Tetragonal BeHgSiSe4 from first principles

BeHgSiSe4 was modelled from BeHgGeSe4 (I-4; itself a constructed crystal) by replacing Ge by Si.

How was it computed?
Structure relaxed by r2SCAN in the program VASP. Relaxed separately: the hybrid HSE06 (VASP) and PBEsol (VASP).

Computing times, on virtual CPUs of a shared Intel Xeon server
Method | k-points | One run
r2SCAN (VASP) | 6×6×6 | not given
PBEsol (VASP) | 6×6×6 | not given
r2SCAN+D3(BJ) (GPAW) | 6×6×6 | 6 min on 2 CPUs
MN15-L (VASP) | 6×6×6 | not given
revM11 (VASP) | 3×3×3 | not given
HSE06 (VASP) | 3×3×3 | not given
One run is the wall time to compute the 7-atom cell from scratch, at fixed geometry with those k-points, plus any analysis of its bands, orbitals and charges, which differs between methods. Semilocal runs correct the energies, forces and stresses of HSE06 (VASP) for a coarse k-mesh, and a single run's time leaves them out.

Spin-orbit coupling is left out of the properties listed below, though the crystal holds Hg. The HSE06 k-mesh is coarse, which can put its gap about 0.05 eV off.

What does the calculation predict?
Property | Method and value
Band gap (eV) | r2SCAN gives 1.64, HSE06 gives 2.22, PBEsol gives 1.26
Formation energy (eV/atom) | r2SCAN gives −0.535, HSE06 gives −0.548, PBEsol gives −0.446
Volume per atom (Å³) | r2SCAN gives 23.66, HSE06 gives 23.55, PBEsol gives 22.95
Bulk modulus (GPa) | r2SCAN gives 46, PBEsol gives 45
Harmonic-mean electron mass (m_e) | r2SCAN gives 0.173, HSE06 gives 0.176, PBEsol gives 0.147
Harmonic-mean hole mass (m_e) | PBEsol gives 0.28

In r2SCAN the gap is nearly direct; the valence edge is mainly Se p; the conduction edge is mainly Hg s, Se p and Se s. revM11 typically makes a semiconductor's gap 4.3 eV too wide. The hybrid revM11 in the program VASP disagrees on the band gap, giving 6.48 eV. MN15-L in the program VASP disagrees on the harmonic-mean hole mass, giving 0.91 m_e.

What is known of its stability?
At 0 K, PBEsol finds no imaginary vibration at the zone centre.

Where are the atoms?
The crystal is tetragonal (I-4). Its primitive cell in fractional coordinates:
a, b, c = 6.524, 6.524, 6.524 Å; α, β, γ = 128.45°, 128.45°, 75.9°
Be 0.25 0.75 0.5
Si 0.5 0.5 0
Se 0.1451 0.5859 0.0138
Se 0.4141 0.4279 0.5591
Se 0.5721 0.1312 0.9862
Se 0.8688 0.8549 0.4409
Hg 0 0 0